Relaxed surfaces of AgNb3VS8 (R3m)

Miller indices refer to the conventional cell with roughly a = 3.3 Å, c = 82.3 Å. A slab's termination, or an adsorbate's site, needn't be the most stable one. Unless it was free, the lattice is the bulk crystal's, which may come from another functional.

A (0001) slab (1 Ag, 3 Nb, 8 S and 1 V atoms, net moment 1.2 μB), relaxed in RPBE with the first 9 atoms held:
13
Lattice="3.3204 0 0 -1.6602 2.8755 0 0 0 37.2303" pbc="T T F"
S 0 0 10.502
Ag 0 0 12.922
S 0 1.917 14.839
Nb 0 0 16.434
S 0 1.917 17.969
S 1.66 0.959 20.827
V 0 0 22.277
S 1.66 0.959 23.731
S 0 0 26.706
S 0 0 7.359
Nb 0 1.917 8.912
Nb 1.66 0.959 28.287
S 0 0 29.873

A (0001) slab (1 Ag, 3 Nb, 8 S and 1 V atoms, net moment 1.1 μB), relaxed in RPBE with the first 10 atoms held:
13
Lattice="3.3204 0 0 -1.6602 2.8755 0 0 0 37.2303" pbc="T T F"
S 0 0 6.109
Nb 0 1.917 7.662
S 0 0 9.252
Ag 0 0 11.672
S 0 1.917 13.589
Nb 0 0 15.184
S 0 1.917 16.719
S 1.66 0.959 19.577
V 0 0 21.027
S 1.66 0.959 22.481
S 0 0 27.375
Nb 1.66 0.959 28.957
S 0 0 30.539

A (0001) slab (1 Ag, 3 Nb, 8 S and 1 V atoms, net moment 1.2 μB), relaxed in RPBE with the first 10 atoms held:
13
Lattice="3.3204 0 0 -1.6602 2.8755 0 0 0 37.2303" pbc="T T F"
S 0 0 6.107
Nb 1.66 0.959 7.693
S 0 0 9.275
S 1.66 0.959 12.249
V 0 0 13.703
S 1.66 0.959 15.153
S 0 1.917 18.011
Nb 0 0 19.547
S 0 1.917 21.142
Ag 0 0 23.059
S 0 0 25.526
Nb 0 1.917 27.113
S 0 0 28.668

A (0001) slab with O added as an adsorbate (3 Ag, 9 Nb, 1 O, 24 S and 3 V atoms, net moment 2.9 μB), relaxed in RPBE with the first 30 atoms held:
40
Lattice="0 5.751 0 -4.9805 2.8755 0 0 0 37.2303" pbc="T T F"
S 0 0 6.109
S -1.66 2.876 6.109
S -3.32 5.751 6.109
Nb -3.32 1.917 7.662
Nb 0 1.917 7.662
Nb -1.66 4.793 7.662
S 0 0 9.252
S -1.66 2.876 9.252
S -3.32 5.751 9.252
Ag 0 0 11.672
Ag -1.66 2.876 11.672
Ag -3.32 5.751 11.672
S -3.32 1.917 13.589
S 0 1.917 13.589
S -1.66 4.793 13.589
Nb 0 0 15.184
Nb -1.66 2.876 15.184
Nb -3.32 5.751 15.184
S -3.32 1.917 16.719
S 0 1.917 16.719
S -1.66 4.793 16.719
S -1.66 0.959 19.577
S -3.32 3.834 19.577
S 0 3.834 19.577
V 0 0 21.027
V -1.66 2.876 21.027
V -3.32 5.751 21.027
S -1.66 0.959 22.481
S -3.32 3.834 22.481
S 0 3.834 22.481
S -1.584 2.832 27.368
S -3.244 5.707 27.368
S -4.904 2.831 27.514
Nb -1.648 0.952 28.98
Nb -3.179 3.827 28.98
Nb -4.904 6.591 28.98
S -4.904 2.832 30.481
S -1.584 2.831 30.586
S -3.244 5.707 30.586
O -4.906 2.832 31.98

A (0001) slab with O added as an adsorbate (3 Ag, 9 Nb, 1 O, 24 S and 3 V atoms, net moment 2.9 μB), relaxed in RPBE with the first 30 atoms held:
40
Lattice="0 5.751 0 -4.9805 2.8755 0 0 0 37.2303" pbc="T T F"
S 0 0 6.107
S -1.66 2.876 6.107
S -3.32 5.751 6.107
Nb -1.66 0.959 7.693
Nb -3.32 3.834 7.693
Nb 0 3.834 7.693
S 0 0 9.275
S -1.66 2.876 9.275
S -3.32 5.751 9.275
S -1.66 0.959 12.249
S -3.32 3.834 12.249
S 0 3.834 12.249
V 0 0 13.703
V -1.66 2.876 13.703
V -3.32 5.751 13.703
S -1.66 0.959 15.153
S -3.32 3.834 15.153
S 0 3.834 15.153
S -3.32 1.917 18.011
S 0 1.917 18.011
S -1.66 4.793 18.011
Nb 0 0 19.547
Nb -1.66 2.876 19.547
Nb -3.32 5.751 19.547
S -3.32 1.917 21.142
S 0 1.917 21.142
S -1.66 4.793 21.142
Ag 0 0 23.059
Ag -1.66 2.876 23.059
Ag -3.32 5.751 23.059
S -1.66 2.876 25.525
S -3.321 5.751 25.525
S 0 0 25.565
Nb -3.292 1.901 27.124
Nb 0 1.95 27.124
Nb -1.689 4.776 27.124
S 0 0 28.661
S -1.661 2.876 28.712
S -3.321 5.751 28.712
O -4.979 2.875 30.16

A (0001) slab with O added as an adsorbate (3 Ag, 9 Nb, 1 O, 24 S and 3 V atoms, net moment 2.8 μB), relaxed in RPBE with the first 30 atoms held:
40
Lattice="0 5.751 0 -4.9805 2.8755 0 0 0 37.2303" pbc="T T F"
S 0 0 6.109
S -1.66 2.876 6.109
S -3.32 5.751 6.109
Nb -3.32 1.917 7.662
Nb 0 1.917 7.662
Nb -1.66 4.793 7.662
S 0 0 9.252
S -1.66 2.876 9.252
S -3.32 5.751 9.252
Ag 0 0 11.672
Ag -1.66 2.876 11.672
Ag -3.32 5.751 11.672
S -3.32 1.917 13.589
S 0 1.917 13.589
S -1.66 4.793 13.589
Nb 0 0 15.184
Nb -1.66 2.876 15.184
Nb -3.32 5.751 15.184
S -3.32 1.917 16.719
S 0 1.917 16.719
S -1.66 4.793 16.719
S -1.66 0.959 19.577
S -3.32 3.834 19.577
S 0 3.834 19.577
V 0 0 21.027
V -1.66 2.876 21.027
V -3.32 5.751 21.027
S -1.66 0.959 22.481
S -3.32 3.834 22.481
S 0 3.834 22.481
S -0.21 0.121 27.321
S -1.45 2.997 27.321
S -3.32 5.508 27.321
O -3.32 1.917 28.783
Nb -1.619 0.935 29.004
Nb -0.041 3.81 29.004
Nb -3.32 3.881 29.004
S -0.113 0.066 30.672
S -1.547 2.941 30.672
S -3.32 5.62 30.672

A (0001) slab with CO added as an adsorbate (3 Ag, 1 C, 9 Nb, 1 O, 24 S and 3 V atoms, net moment 3 μB), relaxed in RPBE with the first 30 atoms held:
41
Lattice="0 5.751 0 -4.9805 2.8755 0 0 0 37.2303" pbc="T T F"
S 0 0 6.107
S -1.66 2.876 6.107
S -3.32 5.751 6.107
Nb -1.66 0.959 7.693
Nb -3.32 3.834 7.693
Nb 0 3.834 7.693
S 0 0 9.275
S -1.66 2.876 9.275
S -3.32 5.751 9.275
S -1.66 0.959 12.249
S -3.32 3.834 12.249
S 0 3.834 12.249
V 0 0 13.703
V -1.66 2.876 13.703
V -3.32 5.751 13.703
S -1.66 0.959 15.153
S -3.32 3.834 15.153
S 0 3.834 15.153
S -3.32 1.917 18.011
S 0 1.917 18.011
S -1.66 4.793 18.011
Nb 0 0 19.547
Nb -1.66 2.876 19.547
Nb -3.32 5.751 19.547
S -3.32 1.917 21.142
S 0 1.917 21.142
S -1.66 4.793 21.142
Ag 0 0 23.059
Ag -1.66 2.876 23.059
Ag -3.32 5.751 23.059
S 0 0 25.528
S -1.66 2.876 25.528
S -3.32 5.751 25.528
Nb -3.32 1.917 27.115
Nb 0 1.917 27.115
Nb -1.66 4.793 27.116
S 0 0 28.672
S -1.66 2.876 28.672
S -3.32 5.751 28.672
O -1.614 1.251 32.77
C -1.635 5.864 32.838

A (0001) slab with H added as an adsorbate (3 Ag, 1 H, 9 Nb, 24 S and 3 V atoms, net moment 2.9 μB), relaxed in RPBE with the first 30 atoms held:
40
Lattice="0 5.751 0 -4.9805 2.8755 0 0 0 37.2303" pbc="T T F"
S 0 0 6.109
S -1.66 2.876 6.109
S -3.32 5.751 6.109
Nb -3.32 1.917 7.662
Nb 0 1.917 7.662
Nb -1.66 4.793 7.662
S 0 0 9.252
S -1.66 2.876 9.252
S -3.32 5.751 9.252
Ag 0 0 11.672
Ag -1.66 2.876 11.672
Ag -3.32 5.751 11.672
S -3.32 1.917 13.589
S 0 1.917 13.589
S -1.66 4.793 13.589
Nb 0 0 15.184
Nb -1.66 2.876 15.184
Nb -3.32 5.751 15.184
S -3.32 1.917 16.719
S 0 1.917 16.719
S -1.66 4.793 16.719
S -1.66 0.959 19.577
S -3.32 3.834 19.577
S 0 3.834 19.577
V 0 0 21.027
V -1.66 2.876 21.027
V -3.32 5.751 21.027
S -1.66 0.959 22.481
S -3.32 3.834 22.481
S 0 3.834 22.481
S -1.576 2.827 27.326
S -3.236 5.702 27.326
S -4.896 2.827 27.443
Nb -1.636 0.944 28.918
Nb -3.176 3.82 28.918
Nb -4.896 6.591 28.918
S -4.896 2.827 30.422
S -1.576 2.827 30.528
S -3.236 5.702 30.528
H -4.896 2.827 31.78

A (0001) slab with H added as an adsorbate (3 Ag, 1 H, 9 Nb, 24 S and 3 V atoms, net moment 2.9 μB), relaxed in RPBE with the first 30 atoms held:
40
Lattice="0 5.751 0 -4.9805 2.8755 0 0 0 37.2303" pbc="T T F"
S 0 0 6.107
S -1.66 2.876 6.107
S -3.32 5.751 6.107
Nb -1.66 0.959 7.693
Nb -3.32 3.834 7.693
Nb 0 3.834 7.693
S 0 0 9.275
S -1.66 2.876 9.275
S -3.32 5.751 9.275
S -1.66 0.959 12.249
S -3.32 3.834 12.249
S 0 3.834 12.249
V 0 0 13.703
V -1.66 2.876 13.703
V -3.32 5.751 13.703
S -1.66 0.959 15.153
S -3.32 3.834 15.153
S 0 3.834 15.153
S -3.32 1.917 18.011
S 0 1.917 18.011
S -1.66 4.793 18.011
Nb 0 0 19.547
Nb -1.66 2.876 19.547
Nb -3.32 5.751 19.547
S -3.32 1.917 21.142
S 0 1.917 21.142
S -1.66 4.793 21.142
Ag 0 0 23.059
Ag -1.66 2.876 23.059
Ag -3.32 5.751 23.059
S -1.66 2.876 25.527
S -3.32 5.751 25.527
S 0 0 25.561
Nb -3.286 1.897 27.117
Nb 0 1.957 27.117
Nb -1.695 4.772 27.117
S 0 0 28.638
S -1.66 2.876 28.718
S -3.32 5.751 28.718
H 0 0 30.001

A (0001) slab with H added as an adsorbate (3 Ag, 1 H, 9 Nb, 24 S and 3 V atoms, net moment 2.9 μB), relaxed in RPBE with the first 30 atoms held:
40
Lattice="0 5.751 0 -4.9805 2.8755 0 0 0 37.2303" pbc="T T F"
S 0 0 6.109
S -1.66 2.876 6.109
S -3.32 5.751 6.109
Nb -3.32 1.917 7.662
Nb 0 1.917 7.662
Nb -1.66 4.793 7.662
S 0 0 9.252
S -1.66 2.876 9.252
S -3.32 5.751 9.252
Ag 0 0 11.672
Ag -1.66 2.876 11.672
Ag -3.32 5.751 11.672
S -3.32 1.917 13.589
S 0 1.917 13.589
S -1.66 4.793 13.589
Nb 0 0 15.184
Nb -1.66 2.876 15.184
Nb -3.32 5.751 15.184
S -3.32 1.917 16.719
S 0 1.917 16.719
S -1.66 4.793 16.719
S -1.66 0.959 19.577
S -3.32 3.834 19.577
S 0 3.834 19.577
V 0 0 21.027
V -1.66 2.876 21.027
V -3.32 5.751 21.027
S -1.66 0.959 22.481
S -3.32 3.834 22.481
S 0 3.834 22.481
S -0.041 0.024 27.414
S -1.619 2.899 27.414
S -3.32 5.704 27.414
Nb -1.692 0.977 29.011
H -3.32 1.917 29.011
Nb -3.32 3.797 29.011
Nb -4.949 6.728 29.011
S -0.041 0.024 30.608
S -1.619 2.899 30.608
S -3.32 5.704 30.608

A (0001) slab with S added as an adsorbate (3 Ag, 9 Nb, 25 S and 3 V atoms, net moment 2.6 μB), relaxed in RPBE with the first 30 atoms held:
40
Lattice="0 5.751 0 -4.9805 2.8755 0 0 0 37.2303" pbc="T T F"
S 0 0 6.107
S -1.66 2.876 6.107
S -3.32 5.751 6.107
Nb -1.66 0.959 7.693
Nb -3.32 3.834 7.693
Nb 0 3.834 7.693
S 0 0 9.275
S -1.66 2.876 9.275
S -3.32 5.751 9.275
S -1.66 0.959 12.249
S -3.32 3.834 12.249
S 0 3.834 12.249
V 0 0 13.703
V -1.66 2.876 13.703
V -3.32 5.751 13.703
S -1.66 0.959 15.153
S -3.32 3.834 15.153
S 0 3.834 15.153
S -3.32 1.917 18.011
S 0 1.917 18.011
S -1.66 4.793 18.011
Nb 0 0 19.547
Nb -1.66 2.876 19.547
Nb -3.32 5.751 19.547
S -3.32 1.917 21.142
S 0 1.917 21.142
S -1.66 4.793 21.142
Ag 0 0 23.059
Ag -1.66 2.876 23.059
Ag -3.32 5.751 23.059
S -1.66 2.876 25.529
S -3.32 5.751 25.529
S 0 0 25.561
Nb -3.295 1.902 27.123
Nb 0 1.946 27.123
Nb -1.686 4.778 27.123
S 0 0 28.702
S -1.66 2.876 28.709
S -3.32 5.751 28.709
S 0 0 30.674

A (0001) slab with S added as an adsorbate (3 Ag, 9 Nb, 25 S and 3 V atoms, net moment 3.3 μB), relaxed in RPBE with the first 30 atoms held:
40
Lattice="0 5.751 0 -4.9805 2.8755 0 0 0 37.2303" pbc="T T F"
S 0 0 6.109
S -1.66 2.876 6.109
S -3.32 5.751 6.109
Nb -3.32 1.917 7.662
Nb 0 1.917 7.662
Nb -1.66 4.793 7.662
S 0 0 9.252
S -1.66 2.876 9.252
S -3.32 5.751 9.252
Ag 0 0 11.672
Ag -1.66 2.876 11.672
Ag -3.32 5.751 11.672
S -3.32 1.917 13.589
S 0 1.917 13.589
S -1.66 4.793 13.589
Nb 0 0 15.184
Nb -1.66 2.876 15.184
Nb -3.32 5.751 15.184
S -3.32 1.917 16.719
S 0 1.917 16.719
S -1.66 4.793 16.719
S -1.66 0.959 19.577
S -3.32 3.834 19.577
S 0 3.834 19.577
V 0 0 21.027
V -1.66 2.876 21.027
V -3.32 5.751 21.027
S -1.66 0.959 22.481
S -3.32 3.834 22.481
S 0 3.834 22.481
S -3.734 5.512 27.271
S -0.414 5.512 27.271
S -2.074 2.637 27.394
Nb -3.789 3.627 28.875
Nb -0.359 3.627 28.875
Nb -2.074 6.407 28.875
S -2.074 2.637 30.432
S -3.734 5.512 30.473
S -0.414 5.512 30.473
S -2.074 2.637 32.396

A (0001) slab (3 Ag, 9 Nb, 24 S and 3 V atoms, net moment 2.9 μB), relaxed in RPBE with the first 30 atoms held:
39
Lattice="0 5.751 0 -4.9805 2.8755 0 0 0 37.2303" pbc="T T F"
S 0 0 6.109
S -1.66 2.876 6.109
S -3.32 5.751 6.109
Nb -3.32 1.917 7.662
Nb 0 1.917 7.662
Nb -1.66 4.793 7.662
S 0 0 9.252
S -1.66 2.876 9.252
S -3.32 5.751 9.252
Ag 0 0 11.672
Ag -1.66 2.876 11.672
Ag -3.32 5.751 11.672
S -3.32 1.917 13.589
S 0 1.917 13.589
S -1.66 4.793 13.589
Nb 0 0 15.184
Nb -1.66 2.876 15.184
Nb -3.32 5.751 15.184
S -3.32 1.917 16.719
S 0 1.917 16.719
S -1.66 4.793 16.719
S -1.66 0.959 19.577
S -3.32 3.834 19.577
S 0 3.834 19.577
V 0 0 21.027
V -1.66 2.876 21.027
V -3.32 5.751 21.027
S -1.66 0.959 22.481
S -3.32 3.834 22.481
S 0 3.834 22.481
S -2.074 2.637 27.309
S -3.734 5.512 27.308
S -0.414 5.512 27.308
Nb -3.735 3.595 28.887
Nb -0.413 3.595 28.887
Nb -2.074 6.47 28.887
S -2.074 2.637 30.465
S -3.734 5.512 30.465
S -0.414 5.512 30.465

A (0001) slab (1 Ag, 3 Nb, 8 S and 1 V atoms, net moment 2 μB), relaxed in r2SCAN+rVV10 with the first 7 atoms held:
13
Lattice="3.3204 0 0 -1.6602 2.8755 0 0 0 37.0485" pbc="T T F"
S 0 1.917 13.398
Nb 1.66 0.959 14.923
S 0 1.917 16.494
Ag 0 1.917 18.897
S 1.66 0.959 20.769
Nb 0 1.917 22.364
S 1.66 0.959 23.889
S 0 0 7.384
Nb 1.66 0.959 8.954
S 0 0 10.515
S 0 0 26.779
V 0 1.917 28.222
S 0 0 29.671

A (0001) slab (1 Ag, 3 Nb, 8 S and 1 V atoms, net moment 1.9 μB), relaxed in r2SCAN+rVV10 with the first 7 atoms held:
13
Lattice="3.3204 0 0 -1.6602 2.8755 0 0 0 37.1979" pbc="T T F"
Ag 0 0 12.889
S 0 1.917 14.761
Nb 0 0 16.356
S 0 1.917 17.881
S 1.66 0.959 20.763
V 0 0 22.204
S 1.66 0.959 23.65
S 0 0 7.39
Nb 0 1.917 8.917
S 0 0 10.486
S 0 0 26.705
Nb 1.66 0.959 28.269
S 0 0 29.838
